Relaxed structures from a DFT study of SiHCl3 adsorbed on bare cubic TaN(100), distorted

They can include metastable forms and reference structures, such as a clean host or a free molecule. Learned potentials proposed many of the starting structures, and made any amorphous part.

A slab (3 Cl, 1 H, 48 N, 1 Si and 48 Ta atoms), relaxed in r2SCAN+rVV10 with the first 32 atoms held:
101
Lattice="12.4087 0 0 0 12.4087 0 0 0 26" pbc="T T F"
N 0 0 5
N 3.102 0 5
N 6.204 0 5
N 9.306 0 5
Ta 1.551 1.551 5
Ta 4.653 1.551 5
Ta 7.755 1.551 5
Ta 10.858 1.551 5
N 0 3.102 5
N 3.102 3.102 5
N 6.204 3.102 5
N 9.306 3.102 5
Ta 1.551 4.653 5
Ta 4.653 4.653 5
Ta 7.755 4.653 5
Ta 10.858 4.653 5
N 0 6.204 5
N 3.102 6.204 5
N 6.204 6.204 5
N 9.306 6.204 5
Ta 1.551 7.755 5
Ta 4.653 7.755 5
Ta 7.755 7.755 5
Ta 10.858 7.755 5
N 0 9.306 5
N 3.102 9.306 5
N 6.204 9.306 5
N 9.306 9.306 5
Ta 1.551 10.858 5
Ta 4.653 10.858 5
Ta 7.755 10.858 5
Ta 10.858 10.858 5
N 4.673 4.871 7.045
N 4.588 1.39 7.11
N 10.843 1.356 7.142
N 1.591 1.734 7.109
N 7.768 1.731 7.146
Ta 9.465 3.101 7.116
N 1.605 4.463 7.107
N 7.827 4.522 7.084
N 10.835 4.834 7.127
N 4.683 7.553 7.065
N 10.944 7.581 7.13
N 1.583 7.919 7.103
N 7.631 7.92 7.06
N 1.595 10.662 7.105
N 7.768 10.673 7.141
N 10.793 10.955 7.137
N 4.567 11.057 7.106
Ta 9.14 12.404 7.1
Ta 6.281 0.006 7.21
Ta 12.323 3.095 7.216
Ta 3.32 3.152 7.184
Ta 6.086 3.154 7.229
Ta 0.174 6.185 7.189
Ta 2.936 6.205 7.168
Ta 9.191 6.292 7.163
Ta 9.379 9.18 7.153
Ta 3.302 9.278 7.179
Ta 6.011 9.314 7.228
Ta 12.331 9.297 7.245
Ta 0.127 12.385 7.176
Ta 2.864 12.404 7.157
Ta 6.385 6.176 7.292
Ta 7.633 1.444 9.241
Ta 4.786 1.459 9.227
Ta 1.428 1.625 9.223
Ta 10.973 1.647 9.234
Ta 10.966 4.529 9.225
Ta 1.406 4.561 9.226
Ta 1.427 7.816 9.228
Ta 10.971 7.84 9.237
Ta 1.432 10.748 9.227
Ta 10.98 10.727 9.242
Ta 4.772 10.976 9.229
Ta 7.623 10.998 9.241
N 3.06 0.007 9.347
N 9.299 0.001 9.342
Ta 4.624 4.542 9.265
N 3.037 6.185 9.318
N 9.399 6.153 9.348
Ta 7.784 7.728 9.278
Ta 4.707 7.823 9.275
N 3.083 3.021 9.387
N 9.329 3.083 9.354
Ta 7.635 4.832 9.404
N 6.039 6.258 9.397
N 3.101 9.354 9.42
N 9.318 9.354 9.366
N 6.285 3.092 9.487
N 12.395 6.19 9.537
N 6.252 9.361 9.483
N 12.37 12.387 9.525
N 0.001 3.079 9.915
N 0.008 9.288 9.918
N 6.191 0.01 9.954
Cl 4.67 4.345 11.772
Si 6.672 5.76 11.777
Cl 4.989 7.461 11.805
Cl 8.11 7.691 11.781
H 6.717 5.683 13.263

A slab (3 Cl, 1 H, 48 N, 1 Si and 48 Ta atoms), relaxed in r2SCAN+rVV10 with the first 32 atoms held:
101
Lattice="12.4087 0 0 0 12.4087 0 0 0 26" pbc="T T F"
N 0 0 5
N 3.102 0 5
N 6.204 0 5
N 9.306 0 5
Ta 1.551 1.551 5
Ta 4.653 1.551 5
Ta 7.755 1.551 5
Ta 10.858 1.551 5
N 0 3.102 5
N 3.102 3.102 5
N 6.204 3.102 5
N 9.306 3.102 5
Ta 1.551 4.653 5
Ta 4.653 4.653 5
Ta 7.755 4.653 5
Ta 10.858 4.653 5
N 0 6.204 5
N 3.102 6.204 5
N 6.204 6.204 5
N 9.306 6.204 5
Ta 1.551 7.755 5
Ta 4.653 7.755 5
Ta 7.755 7.755 5
Ta 10.858 7.755 5
N 0 9.306 5
N 3.102 9.306 5
N 6.204 9.306 5
N 9.306 9.306 5
Ta 1.551 10.858 5
Ta 4.653 10.858 5
Ta 7.755 10.858 5
Ta 10.858 10.858 5
N 4.646 1.366 7.139
N 10.84 1.365 7.128
N 1.579 1.73 7.099
N 7.808 1.716 7.103
Ta 3.278 3.091 7.136
Ta 9.492 3.11 7.127
N 1.587 4.481 7.104
N 7.8 4.483 7.097
N 4.639 4.825 7.142
N 10.837 4.852 7.145
Ta 9.119 6.207 7.15
N 4.636 7.561 7.137
N 10.843 7.591 7.148
N 1.598 7.917 7.09
N 7.8 7.932 7.111
Ta 3.286 9.298 7.133
N 1.606 10.693 7.092
N 7.791 10.682 7.1
N 4.633 11.043 7.139
N 10.865 11.036 7.117
Ta 2.926 0.016 7.156
Ta 6.341 0.001 7.202
Ta 6.123 3.098 7.217
Ta 12.318 3.112 7.216
Ta 0.139 6.218 7.226
Ta 2.925 6.191 7.153
Ta 6.337 6.203 7.197
Ta 6.124 9.303 7.215
Ta 9.497 9.328 7.157
Ta 0.145 12.394 7.224
Ta 9.13 12.398 7.155
Ta 12.358 9.31 7.257
Ta 1.452 1.633 9.213
Ta 7.645 1.627 9.219
Ta 4.791 1.661 9.243
Ta 10.988 1.66 9.233
Ta 1.44 4.601 9.219
Ta 4.793 4.551 9.245
Ta 7.649 4.578 9.214
Ta 10.981 4.555 9.245
Ta 7.646 7.827 9.223
Ta 10.946 7.81 9.249
Ta 4.787 7.859 9.24
Ta 4.794 10.754 9.242
Ta 7.645 10.78 9.218
N 9.297 0.002 9.291
N 3.099 6.206 9.278
N 9.298 6.215 9.307
Ta 1.459 7.797 9.306
Ta 1.444 10.806 9.274
Ta 10.928 10.778 9.311
N 3.078 12.4 9.286
N 3.127 3.113 9.417
N 9.328 3.103 9.417
N 3.146 9.311 9.367
N 9.299 9.278 9.417
N 12.377 0.036 9.495
N 6.182 0.002 9.553
N 6.181 6.203 9.558
N 12.351 6.183 9.563
N 0.025 3.106 9.9
N 6.231 3.103 9.929
N 6.228 9.304 9.92
N 12.322 9.21 10.22
Cl 1.698 7.699 11.866
Si 0.144 9.441 11.914
Cl 10.761 10.915 11.889
Cl 1.631 10.965 11.969
H 12.141 8.994 13.252

A slab (3 Cl, 1 H, 48 N, 1 Si and 48 Ta atoms), relaxed in r2SCAN+rVV10 with the first 32 atoms held:
101
Lattice="12.4087 0 0 0 12.4087 0 0 0 26" pbc="T T F"
N 0 0 5
N 3.102 0 5
N 6.204 0 5
N 9.306 0 5
Ta 1.551 1.551 5
Ta 4.653 1.551 5
Ta 7.755 1.551 5
Ta 10.858 1.551 5
N 0 3.102 5
N 3.102 3.102 5
N 6.204 3.102 5
N 9.306 3.102 5
Ta 1.551 4.653 5
Ta 4.653 4.653 5
Ta 7.755 4.653 5
Ta 10.858 4.653 5
N 0 6.204 5
N 3.102 6.204 5
N 6.204 6.204 5
N 9.306 6.204 5
Ta 1.551 7.755 5
Ta 4.653 7.755 5
Ta 7.755 7.755 5
Ta 10.858 7.755 5
N 0 9.306 5
N 3.102 9.306 5
N 6.204 9.306 5
N 9.306 9.306 5
Ta 1.551 10.858 5
Ta 4.653 10.858 5
Ta 7.755 10.858 5
Ta 10.858 10.858 5
N 4.643 1.348 7.128
N 10.861 1.373 7.119
N 1.605 1.711 7.108
N 7.779 1.726 7.121
Ta 3.306 3.087 7.123
Ta 9.481 3.095 7.114
N 1.605 4.473 7.105
N 7.772 4.47 7.133
N 4.631 4.841 7.119
N 10.849 4.827 7.149
Ta 2.9 6.212 7.139
Ta 9.139 6.207 7.118
N 4.625 7.557 7.125
N 10.838 7.583 7.128
N 1.575 7.948 7.119
N 7.761 7.925 7.127
Ta 3.29 9.313 7.144
Ta 9.454 9.323 7.125
N 1.561 10.656 7.111
N 7.724 10.689 7.05
N 10.869 11.027 7.12
N 4.667 11.051 7.099
Ta 2.914 12.38 7.15
Ta 9.147 12.391 7.13
Ta 6.08 3.089 7.248
Ta 12.333 3.106 7.218
Ta 0.133 6.206 7.208
Ta 6.069 9.296 7.234
Ta 0.141 12.394 7.218
Ta 6.362 0.007 7.292
Ta 6.341 6.216 7.275
Ta 12.287 9.31 7.263
Ta 1.45 1.643 9.225
Ta 4.743 1.579 9.22
Ta 11 1.679 9.225
Ta 1.443 4.595 9.22
Ta 4.725 4.608 9.214
Ta 10.996 4.562 9.246
Ta 7.672 4.745 9.221
Ta 1.466 7.765 9.213
Ta 4.736 7.763 9.215
Ta 10.959 7.852 9.221
Ta 1.476 10.843 9.21
Ta 4.689 10.819 9.191
N 9.374 0.028 9.273
Ta 7.685 1.475 9.289
N 9.333 3.117 9.344
N 9.34 6.183 9.308
N 9.311 9.299 9.3
Ta 10.963 10.794 9.281
Ta 7.69 10.929 9.295
N 3.072 0.012 9.368
N 3.13 3.105 9.424
N 3.067 6.193 9.359
Ta 7.669 7.659 9.383
N 3.128 9.29 9.435
N 0.004 0.029 9.541
N 6.225 9.312 9.515
N 6.254 3.114 9.618
N 6.09 6.162 9.645
N 12.381 6.208 9.581
N 6.087 12.397 9.605
N 0.071 9.295 9.74
N 0.032 3.114 9.914
Cl 7.904 7.706 11.779
Si 8.309 11.383 11.777
Cl 8.104 1.178 11.911
Cl 10.473 11.025 11.905
H 7.979 11.074 13.194

A slab (3 Cl, 1 H, 48 N, 1 Si and 48 Ta atoms), relaxed in rev-vdW-DF2 with the first 32 atoms held:
101
Lattice="12.4534 0 0 0 12.4534 0 0 0 26.0936" pbc="T T F"
N 0 0 5.018
N 3.113 0 5.018
N 6.226 0 5.018
N 9.339 0 5.018
Ta 1.557 1.557 5.018
Ta 4.67 1.557 5.018
Ta 7.783 1.557 5.018
Ta 10.897 1.557 5.018
N 0 3.113 5.018
N 3.113 3.113 5.018
N 6.226 3.113 5.018
N 9.339 3.113 5.018
Ta 1.557 4.67 5.018
Ta 4.67 4.67 5.018
Ta 7.783 4.67 5.018
Ta 10.897 4.67 5.018
N 0 6.226 5.018
N 3.113 6.226 5.018
N 6.226 6.226 5.018
N 9.339 6.226 5.018
Ta 1.557 7.783 5.018
Ta 4.67 7.783 5.018
Ta 7.783 7.783 5.018
Ta 10.897 7.783 5.018
N 0 9.339 5.018
N 3.113 9.339 5.018
N 6.226 9.339 5.018
N 9.339 9.339 5.018
Ta 1.557 10.897 5.018
Ta 4.67 10.897 5.018
Ta 7.783 10.897 5.018
Ta 10.897 10.897 5.018
N 1.578 1.738 7.15
N 7.813 4.495 7.114
N 4.683 4.862 7.089
N 4.686 7.6 7.106
N 1.577 7.947 7.149
N 7.747 7.955 7.096
N 1.574 10.707 7.145
Ta 9.191 12.451 7.15
N 4.629 1.388 7.156
N 10.89 1.381 7.162
N 7.786 1.722 7.165
Ta 3.298 3.14 7.197
Ta 9.482 3.112 7.175
N 1.582 4.498 7.15
N 10.875 4.837 7.155
Ta 0.133 6.22 7.231
Ta 2.966 6.227 7.187
Ta 9.178 6.234 7.191
N 10.9 7.604 7.152
Ta 3.291 9.324 7.198
Ta 9.46 9.304 7.178
N 7.786 10.728 7.168
N 10.869 11.042 7.167
N 4.625 11.077 7.153
Ta 0.119 12.445 7.22
Ta 2.915 12.451 7.179
Ta 6.321 0.002 7.251
Ta 6.102 3.146 7.261
Ta 12.349 3.115 7.252
Ta 6.396 6.209 7.264
Ta 6.07 9.331 7.263
Ta 12.344 9.329 7.256
Ta 4.764 1.508 9.265
Ta 7.7 1.477 9.27
Ta 1.465 1.569 9.261
Ta 10.982 1.612 9.268
Ta 1.434 4.638 9.265
Ta 4.634 4.56 9.312
Ta 10.969 4.582 9.263
Ta 1.461 7.796 9.263
Ta 4.729 7.834 9.329
Ta 7.809 7.781 9.311
Ta 10.989 7.844 9.263
Ta 11.002 10.819 9.277
Ta 1.484 10.857 9.257
Ta 4.749 10.95 9.268
Ta 7.687 11.004 9.273
N 3.074 0.001 9.436
N 3.081 3.044 9.428
N 9.342 3.098 9.42
Ta 7.656 4.802 9.418
N 3.052 6.213 9.386
N 9.398 6.198 9.391
N 6.1 6.269 9.405
N 9.361 9.383 9.416
N 9.35 12.451 9.417
N 6.285 3.088 9.531
N 3.111 9.372 9.462
N 6.272 9.39 9.54
N 12.427 6.219 9.616
N 12.429 12.44 9.617
N 6.199 0.007 9.81
N 0.013 3.092 9.78
N 0.029 9.333 9.779
Cl 4.682 4.346 11.821
Si 6.719 5.736 11.827
Cl 5.003 7.468 11.84
Cl 8.13 7.708 11.816
H 6.756 5.678 13.326

A slab (3 Cl, 1 H, 48 N, 1 Si and 48 Ta atoms), relaxed in vdW-DF2 with the first 32 atoms held:
101
Lattice="12.7711 0 0 0 12.7711 0 0 0 26.7592" pbc="T T F"
N 0 0 5.146
N 3.193 0 5.146
N 6.385 0 5.146
N 9.578 0 5.146
Ta 1.596 1.596 5.146
Ta 4.789 1.596 5.146
Ta 7.981 1.596 5.146
Ta 11.175 1.596 5.146
N 0 3.193 5.146
N 3.193 3.193 5.146
N 6.385 3.193 5.146
N 9.578 3.193 5.146
Ta 1.596 4.789 5.146
Ta 4.789 4.789 5.146
Ta 7.981 4.789 5.146
Ta 11.175 4.789 5.146
N 0 6.385 5.146
N 3.193 6.385 5.146
N 6.385 6.385 5.146
N 9.578 6.385 5.146
Ta 1.596 7.981 5.146
Ta 4.789 7.981 5.146
Ta 7.981 7.981 5.146
Ta 11.175 7.981 5.146
N 0 9.578 5.146
N 3.193 9.578 5.146
N 6.385 9.578 5.146
N 9.578 9.578 5.146
Ta 1.596 11.175 5.146
Ta 4.789 11.175 5.146
Ta 7.981 11.175 5.146
Ta 11.175 11.175 5.146
N 4.815 5.02 7.247
Ta 9.418 0.009 7.31
N 4.719 1.456 7.328
N 1.653 1.772 7.328
Ta 9.742 3.159 7.32
N 1.651 4.587 7.334
N 8.085 4.668 7.284
N 11.138 4.959 7.341
N 4.805 7.782 7.274
N 1.661 8.133 7.326
N 7.791 8.13 7.264
N 1.652 10.982 7.341
N 4.704 11.396 7.327
N 11.171 1.376 7.388
N 7.992 1.784 7.387
Ta 3.432 3.259 7.4
Ta 0.182 6.357 7.397
Ta 3.01 6.366 7.385
Ta 9.48 6.511 7.389
N 11.283 7.828 7.375
Ta 9.603 9.395 7.373
Ta 3.412 9.57 7.393
N 8.007 10.994 7.373
N 11.104 11.224 7.35
Ta 0.144 12.735 7.388
Ta 2.938 12.762 7.368
Ta 6.455 0.018 7.465
Ta 12.702 3.164 7.466
Ta 6.268 3.264 7.455
Ta 6.563 6.332 7.514
Ta 6.169 9.603 7.451
Ta 12.732 9.561 7.507
Ta 4.952 1.505 9.531
Ta 1.463 1.681 9.531
Ta 11.282 4.614 9.527
Ta 1.399 4.661 9.54
Ta 1.456 8.034 9.542
Ta 11.319 10.984 9.548
Ta 4.928 11.348 9.54
N 3.18 0.022 9.574
Ta 7.855 1.501 9.551
Ta 11.319 1.693 9.551
N 3.148 3.111 9.624
N 9.642 3.139 9.61
Ta 4.707 4.67 9.588
N 3.123 6.347 9.551
N 9.673 6.301 9.607
N 6.183 6.476 9.631
Ta 8.047 7.983 9.552
Ta 4.871 8.097 9.565
Ta 11.342 8.059 9.556
N 9.631 9.593 9.632
Ta 1.456 10.998 9.558
Ta 7.827 11.373 9.553
N 9.543 12.763 9.592
Ta 7.823 5.048 9.715
N 3.184 9.614 9.678
N 6.492 3.218 9.765
N 12.759 6.349 9.803
N 6.444 9.661 9.753
N 12.737 12.712 9.768
N 6.379 0.034 10.297
N 12.764 3.147 10.267
N 0.016 9.54 10.294
Cl 4.653 4.412 12.101
Si 7.012 6.054 12.195
Cl 5.187 7.688 12.179
Cl 8.423 7.946 12.18
H 6.966 5.897 13.677

A slab (3 Cl, 1 H, 48 N, 1 Si and 48 Ta atoms), relaxed in rev-vdW-DF2 with the first 32 atoms held:
101
Lattice="12.4534 0 0 0 12.4534 0 0 0 26.0936" pbc="T T F"
N 0 0 5.018
N 3.113 0 5.018
N 6.226 0 5.018
N 9.339 0 5.018
Ta 1.557 1.557 5.018
Ta 4.67 1.557 5.018
Ta 7.783 1.557 5.018
Ta 10.897 1.557 5.018
N 0 3.113 5.018
N 3.113 3.113 5.018
N 6.226 3.113 5.018
N 9.339 3.113 5.018
Ta 1.557 4.67 5.018
Ta 4.67 4.67 5.018
Ta 7.783 4.67 5.018
Ta 10.897 4.67 5.018
N 0 6.226 5.018
N 3.113 6.226 5.018
N 6.226 6.226 5.018
N 9.339 6.226 5.018
Ta 1.557 7.783 5.018
Ta 4.67 7.783 5.018
Ta 7.783 7.783 5.018
Ta 10.897 7.783 5.018
N 0 9.339 5.018
N 3.113 9.339 5.018
N 6.226 9.339 5.018
N 9.339 9.339 5.018
Ta 1.557 10.897 5.018
Ta 4.67 10.897 5.018
Ta 7.783 10.897 5.018
Ta 10.897 10.897 5.018
N 10.888 1.376 7.143
N 1.576 1.716 7.149
N 7.799 1.731 7.134
N 7.784 7.952 7.138
N 7.754 10.725 7.075
N 4.681 11.074 7.143
N 10.899 11.065 7.139
N 4.664 1.374 7.163
Ta 3.277 3.102 7.162
Ta 9.503 3.106 7.166
N 1.575 4.493 7.15
N 7.799 4.491 7.158
N 4.657 4.839 7.157
N 10.882 4.842 7.169
Ta 0.116 6.228 7.247
Ta 2.945 6.224 7.167
Ta 9.167 6.235 7.165
N 4.653 7.595 7.156
N 10.874 7.614 7.156
N 1.568 7.958 7.161
Ta 3.272 9.341 7.181
Ta 9.484 9.353 7.172
N 1.56 10.714 7.154
Ta 2.955 12.44 7.178
Ta 9.171 12.439 7.171
Ta 6.378 0.007 7.289
Ta 6.112 3.101 7.274
Ta 12.345 3.111 7.25
Ta 6.364 6.235 7.274
Ta 6.105 9.327 7.262
Ta 12.325 9.344 7.276
Ta 0.12 12.439 7.257
Ta 4.69 10.859 9.248
N 9.391 0.025 9.326
Ta 7.729 1.516 9.323
Ta 1.5 1.572 9.263
Ta 4.74 1.604 9.27
Ta 11.011 1.646 9.254
Ta 4.734 4.621 9.268
Ta 10.997 4.623 9.274
Ta 1.48 4.684 9.26
Ta 7.705 4.713 9.259
Ta 1.485 7.769 9.267
Ta 4.72 7.809 9.261
Ta 10.986 7.837 9.262
Ta 1.498 10.91 9.263
Ta 7.724 10.934 9.323
Ta 10.98 10.861 9.318
N 3.095 0.009 9.445
N 9.364 3.127 9.414
N 3.091 6.221 9.435
N 9.364 6.202 9.372
Ta 7.717 7.725 9.41
N 9.349 9.329 9.358
N 3.126 3.12 9.467
N 3.116 9.329 9.478
N 0.001 0.026 9.611
N 6.142 6.2 9.615
N 6.225 9.346 9.556
N 6.14 12.451 9.587
N 0.053 3.126 9.746
N 6.256 3.123 9.67
N 12.429 6.232 9.658
N 0.058 9.332 9.696
Cl 7.906 7.751 11.815
Si 8.319 11.395 11.816
Cl 8.094 1.177 11.935
Cl 10.518 11.06 11.937
H 8.008 11.111 13.253

A slab (3 Cl, 1 H, 48 N, 1 Si and 48 Ta atoms), relaxed in vdW-DF2 with the first 32 atoms held:
101
Lattice="12.7711 0 0 0 12.7711 0 0 0 26.7592" pbc="T T F"
N 0 0 5.146
N 3.193 0 5.146
N 6.385 0 5.146
N 9.578 0 5.146
Ta 1.596 1.596 5.146
Ta 4.789 1.596 5.146
Ta 7.981 1.596 5.146
Ta 11.175 1.596 5.146
N 0 3.193 5.146
N 3.193 3.193 5.146
N 6.385 3.193 5.146
N 9.578 3.193 5.146
Ta 1.596 4.789 5.146
Ta 4.789 4.789 5.146
Ta 7.981 4.789 5.146
Ta 11.175 4.789 5.146
N 0 6.385 5.146
N 3.193 6.385 5.146
N 6.385 6.385 5.146
N 9.578 6.385 5.146
Ta 1.596 7.981 5.146
Ta 4.789 7.981 5.146
Ta 7.981 7.981 5.146
Ta 11.175 7.981 5.146
N 0 9.578 5.146
N 3.193 9.578 5.146
N 6.385 9.578 5.146
N 9.578 9.578 5.146
Ta 1.596 11.175 5.146
Ta 4.789 11.175 5.146
Ta 7.981 11.175 5.146
Ta 11.175 11.175 5.146
N 7.82 11.06 7.225
N 4.781 1.385 7.343
N 11.167 1.431 7.331
N 8.072 1.671 7.339
N 1.684 1.804 7.33
Ta 3.453 3.168 7.34
Ta 9.749 3.229 7.314
N 1.678 4.621 7.33
N 4.788 4.959 7.348
Ta 9.441 6.363 7.327
N 4.766 7.748 7.348
N 8.003 8.141 7.347
N 1.69 8.165 7.327
N 1.675 10.997 7.338
N 4.792 11.377 7.322
Ta 0.205 0.015 7.397
Ta 2.982 0.004 7.372
N 7.996 4.591 7.391
N 11.193 4.994 7.407
Ta 0.165 6.415 7.405
Ta 2.978 6.394 7.368
N 11.125 7.927 7.351
Ta 6.207 9.547 7.429
Ta 3.445 9.565 7.363
Ta 9.615 9.749 7.367
N 11.326 11.288 7.36
Ta 9.527 12.592 7.38
Ta 6.269 3.153 7.452
Ta 12.726 3.221 7.47
Ta 6.515 6.389 7.529
Ta 12.754 9.584 7.516
Ta 6.511 0.02 7.573
N 9.698 0.052 9.539
Ta 4.925 1.581 9.532
Ta 1.478 1.735 9.534
Ta 11.357 1.756 9.517
Ta 1.471 4.694 9.536
Ta 4.911 4.802 9.531
Ta 7.895 4.933 9.549
Ta 4.94 7.908 9.538
Ta 11.326 8.146 9.54
Ta 4.88 11.159 9.5
N 3.188 0.006 9.558
Ta 7.916 1.477 9.596
N 3.245 3.2 9.633
N 9.655 3.203 9.589
Ta 11.35 4.663 9.571
N 3.196 6.363 9.568
N 9.592 6.379 9.569
Ta 1.464 8.096 9.551
N 3.233 9.568 9.636
N 9.602 9.561 9.588
Ta 1.462 11.068 9.555
Ta 11.33 11.076 9.619
Ta 7.958 11.264 9.618
Ta 7.897 7.852 9.737
N 0.034 0.022 9.761
N 6.468 3.19 9.845
N 12.751 6.41 9.789
N 6.417 9.574 9.767
N 6.277 12.739 9.977
N 6.292 6.32 10.1
N 0.043 3.207 10.289
N 0.069 9.552 10.297
Cl 8.163 7.984 12.171
Si 8.555 11.715 12.167
Cl 8.33 1.223 12.297
Cl 10.775 11.399 12.342
H 8.187 11.409 13.573

A slab (48 N and 48 Ta atoms), relaxed in vdW-DF2 with the first 32 atoms held:
96
Lattice="12.7711 0 0 0 12.7711 0 0 0 26.7592" pbc="T T F"
N 0 0 5.146
N 3.193 0 5.146
N 6.385 0 5.146
N 9.578 0 5.146
Ta 1.596 1.596 5.146
Ta 4.789 1.596 5.146
Ta 7.981 1.596 5.146
Ta 11.175 1.596 5.146
N 0 3.193 5.146
N 3.193 3.193 5.146
N 6.385 3.193 5.146
N 9.578 3.193 5.146
Ta 1.596 4.789 5.146
Ta 4.789 4.789 5.146
Ta 7.981 4.789 5.146
Ta 11.175 4.789 5.146
N 0 6.385 5.146
N 3.193 6.385 5.146
N 6.385 6.385 5.146
N 9.578 6.385 5.146
Ta 1.596 7.981 5.146
Ta 4.789 7.981 5.146
Ta 7.981 7.981 5.146
Ta 11.175 7.981 5.146
N 0 9.578 5.146
N 3.193 9.578 5.146
N 6.385 9.578 5.146
N 9.578 9.578 5.146
Ta 1.596 11.175 5.146
Ta 4.789 11.175 5.146
Ta 7.981 11.175 5.146
Ta 11.175 11.175 5.146
Ta 9.443 0.048 7.319
N 4.739 1.426 7.328
N 1.646 1.765 7.327
Ta 9.713 3.145 7.32
N 1.659 4.572 7.319
N 4.727 4.98 7.326
Ta 9.521 6.542 7.341
N 4.736 7.805 7.325
N 1.65 8.159 7.326
Ta 9.633 9.422 7.341
N 1.657 10.983 7.325
N 4.726 11.392 7.32
N 11.185 1.398 7.394
N 7.971 1.795 7.395
Ta 3.437 3.203 7.377
Ta 6.226 3.219 7.406
N 8.046 4.713 7.355
N 11.138 4.949 7.363
Ta 0.19 6.36 7.407
Ta 2.954 6.374 7.379
N 11.294 7.837 7.378
N 7.86 8.126 7.377
Ta 3.432 9.589 7.379
Ta 6.194 9.603 7.408
N 8.017 11.015 7.364
N 11.108 11.249 7.355
Ta 0.158 12.744 7.406
Ta 2.949 12.76 7.376
Ta 6.455 0.018 7.483
Ta 12.701 3.175 7.482
Ta 6.431 6.392 7.514
Ta 12.725 9.571 7.513
Ta 4.936 1.493 9.538
Ta 1.448 1.7 9.537
Ta 11.328 4.641 9.543
Ta 1.455 4.668 9.533
Ta 4.947 4.918 9.548
Ta 7.849 4.949 9.542
Ta 4.929 7.885 9.548
Ta 1.456 8.077 9.548
Ta 1.437 11.046 9.548
Ta 11.307 11.014 9.542
Ta 4.929 11.297 9.533
Ta 7.826 11.324 9.544
N 3.179 0.013 9.586
Ta 7.833 1.452 9.566
Ta 11.322 1.741 9.566
N 3.205 3.18 9.585
N 9.63 3.195 9.596
N 3.18 6.38 9.598
N 9.558 6.391 9.607
Ta 7.839 7.853 9.572
Ta 11.317 8.11 9.572
N 3.203 9.584 9.597
N 9.598 9.571 9.607
N 9.524 12.768 9.596
N 6.434 3.212 9.785
N 12.745 6.375 9.8
N 6.411 9.588 9.8
N 12.722 12.752 9.785
N 6.362 0.004 10.286
N 0.022 3.188 10.285
N 6.369 6.398 10.288
N 0.016 9.566 10.287
